Relaxed crystal structures

NaAuS4O14 (P21/c), relaxed in r2SCAN:
{"group": "P2_1/c", "cell": {"a": 5.426, "b": 12.02, "c": 9.881, "beta": 113.69}, "sites": [["Na", "2a", 0, 0, 0], ["Au", "2d", 0.5, 0, 0.5], ["S", "4e", 0.286, 0.0358, 0.7404], ["S", "4e", 0.3514, 0.2258, 0.582], ["O", "4e", 0.0719, 0.0016, 0.7797], ["O", "4e", 0.1856, 0.156, 0.6634], ["O", "4e", 0.1821, 0.1804, 0.0234], ["O", "4e", 0.2766, 0.538, 0.1128], ["O", "4e", 0.3227, 0.1496, 0.4527], ["O", "4e", 0.378, 0.7383, 0.8149], ["O", "4e", 0.449, 0.5481, 0.6482]]}

NaAuCO3 (Pnma), relaxed in r2SCAN:
{"group": "Pnma", "cell": {"a": 17.459, "b": 5.612, "c": 3.333}, "sites": [["Au", "4a", 0, 0, 0], ["O", "8d", 0.1139, 0.047, 0.1311], ["C", "4c", 0.1468, 0.25, 0.2026], ["O", "4c", 0.2143, 0.25, 0.3405], ["Na", "4c", 0.3044, 0.25, -0.1486]]}

NaAuCO3 (C2/c), relaxed in r2SCAN:
{"group": "C2/c", "cell": {"a": 6.739, "b": 9.671, "c": 5.6, "beta": 116.86}, "sites": [["Au", "4a", 0, 0, 0], ["O", "8f", -0.0744, 0.2037, 0.3972], ["C", "4e", 0, 0.2701, 0.25], ["O", "4e", 0, 0.399, 0.25], ["Na", "4e", 0, 0.634, 0.25]]}

NaAuSO4 (C2/c), relaxed in r2SCAN:
{"group": "C2/c", "cell": {"a": 7.747, "b": 9.007, "c": 5.971, "beta": 102.57}, "sites": [["Au", "4a", 0, 0, 0], ["O", "8f", -0.1031, 0.2046, 0.3823], ["S", "4e", 0, 0.3024, 0.25], ["O", "8f", 0.1241, 0.3933, 0.4125], ["Na", "4e", 0, 0.6364, 0.25]]}

NaAu(CO3)2 (Cmme), relaxed in r2SCAN:
{"group": "Cmme", "cell": {"a": 6.207, "b": 15.758, "c": 7.418}, "sites": [["Na", "4a", 0.25, 0, 0], ["Au", "4f", 0.25, 0.25, 0.5], ["C", "8m", 0, 0.1313, 0.2648], ["O", "8m", 0, 0.0734, 0.1513], ["O", "16o", 0.1864, 0.1594, 0.3198]]}

NaAuCO3 (I4/mcm), relaxed in r2SCAN:
{"group": "I4/mcm", "cell": {"a": 15.344, "c": 5.599}, "sites": [["Au", "8e", 0.25, 0.25, 0.25], ["O", "16l", 0.1568, 0.6568, 0.2038], ["C", "8h", 0.1285, 0.6285, 0], ["O", "8h", 0.0702, 0.5702, 0], ["Na", "8h", 0.4201, 0.9201, 0]]}

NaAuCO3 (P63/mcm), relaxed in r2SCAN:
{"group": "P6_3/mcm", "cell": {"a": 12.202, "c": 5.598}, "sites": [["Au", "6f", 0.5, 0, 0], ["O", "12k", 0.3342, 0, 0.0461], ["C", "6g", 0.2842, 0, 0.25], ["O", "6g", 0.18, 0, 0.25], ["Na", "6g", 0.8029, 0, 0.25]]}

Na3Au2O4F (C2/m), relaxed in r2SCAN:
{"group": "C2/m", "cell": {"a": 6.35, "b": 3.029, "c": 14.466, "beta": 110.77}, "sites": [["Na", "2a", 0, 0, 0], ["O", "4i", 0.7821, 0, 0.1029], ["Au", "4i", 0.3795, 0, 0.2011], ["O", "4i", 0.9766, 0, 0.2994], ["Na", "4i", 0.7582, 0, 0.4021], ["F", "2d", 0, 0.5, 0.5]]}

NaAuCO3 (P4/mcc), relaxed in r2SCAN:
{"group": "P4/mcc", "cell": {"a": 13.188, "c": 5.58}, "sites": [["Au", "8l", 0.1186, 0.5, 0.25], ["O", "16n", 0.3457, 0.1182, 0.2043], ["C", "8m", 0.3004, 0.1088, 0], ["O", "8m", 0.2058, 0.089, 0], ["Na", "8m", 0.0919, 0.2201, 0]]}

Na3Au(CO3)2 (C2/m), relaxed in r2SCAN:
{"group": "C2/m", "cell": {"a": 25.179, "b": 5.349, "c": 6.012, "beta": 125.66}, "sites": [["Au", "4f", 0.25, 0.25, 0.5], ["Na", "2a", 0, 0, 0], ["Na", "2c", 0, 0, 0.5], ["O", "8j", 0.1653, 0.2129, 0.4714], ["C", "4i", 0.1414, 0, 0.4763], ["O", "4i", 0.0911, 0, 0.4762], ["Na", "4i", 0.5773, 0, 0.3777], ["O", "8j", 0.4592, 0.2091, 0.1435], ["C", "4i", 0.4334, 0, 0.1472], ["O", "4i", 0.384, 0, 0.1557], ["Na", "4i", 0.8718, 0, 0.0538]]}

Na5Au(CO3)3 (P-1), relaxed in r2SCAN:
{"group": "P-1", "cell": {"a": 14.846, "b": 5.33, "c": 6.013, "alpha": 94.26, "beta": 98.31, "gamma": 92.31}, "sites": [["Au", "1d", 0.5, 0, 0], ["Au", "1e", 0.5, 0.5, 0], ["O", "2i", 0.3696, 0.4409, 0.0706], ["O", "2i", 0.3895, 0.0395, 0.1659], ["C", "2i", 0.3447, 0.2425, 0.1661], ["O", "2i", 0.2731, 0.2489, 0.257], ["Na", "2i", 0.2647, 0.7457, 0.2032], ["Na", "2i", 0.1447, 0.2486, 0.9675], ["Na", "2i", 0.1335, 0.2182, 0.4622], ["O", "2i", 0.1075, 0.8878, 0.1574], ["O", "2i", 0.0734, 0.4889, 0.2175], ["C", "2i", 0.055, 0.7232, 0.2303], ["O", "2i", 0.9846, 0.7939, 0.3165], ["Na", "2i", 0.9408, 0.2403, 0.2521], ["O", "2i", 0.8013, 0.4447, 0.2559], ["O", "2i", 0.7917, 0.0267, 0.2756], ["C", "2i", 0.7591, 0.2463, 0.3138], ["O", "2i", 0.688, 0.2666, 0.4079], ["Na", "2i", 0.6778, 0.711, 0.3402]]}

Na3Au2O4F (C2/m), relaxed in r2SCAN:
{"group": "C2/m", "cell": {"a": 6.355, "b": 3.03, "c": 27.306, "beta": 98.18}, "sites": [["Na", "2a", 0, 0, 0], ["O", "4i", 0.7306, 0, 0.0515], ["Au", "4i", 0.2788, 0, 0.1006], ["O", "4i", 0.827, 0, 0.1498], ["Na", "4i", 0.5577, 0, 0.2013], ["O", "4i", 0.2884, 0, 0.2527], ["Au", "4i", 0.8367, 0, 0.3019], ["O", "4i", 0.3848, 0, 0.351], ["Na", "4i", 0.1149, 0, 0.4024], ["F", "4i", 0.8071, 0, 0.4514], ["Na", "2d", 0, 0.5, 0.5]]}

Na3Au2O4F (C2/m), relaxed in r2SCAN:
{"group": "C2/m", "cell": {"a": 16.349, "b": 3.032, "c": 11.294, "beta": 109.01}, "sites": [["Na", "2a", 0, 0, 0], ["Na", "2c", 0, 0, 0.5], ["Na", "4i", 0.6048, 0, 0.2974], ["Na", "4i", 0.2014, 0, 0.1047], ["F", "4i", 0.5974, 0, 0.0953], ["Au", "4i", 0.597, 0, 0.8059], ["Au", "4i", 0.1956, 0, 0.5957], ["O", "4i", 0.1775, 0, 0.8847], ["O", "4i", 0.0158, 0, 0.7284], ["O", "4i", 0.7749, 0, 0.6773], ["O", "4i", 0.6157, 0, 0.5133]]}
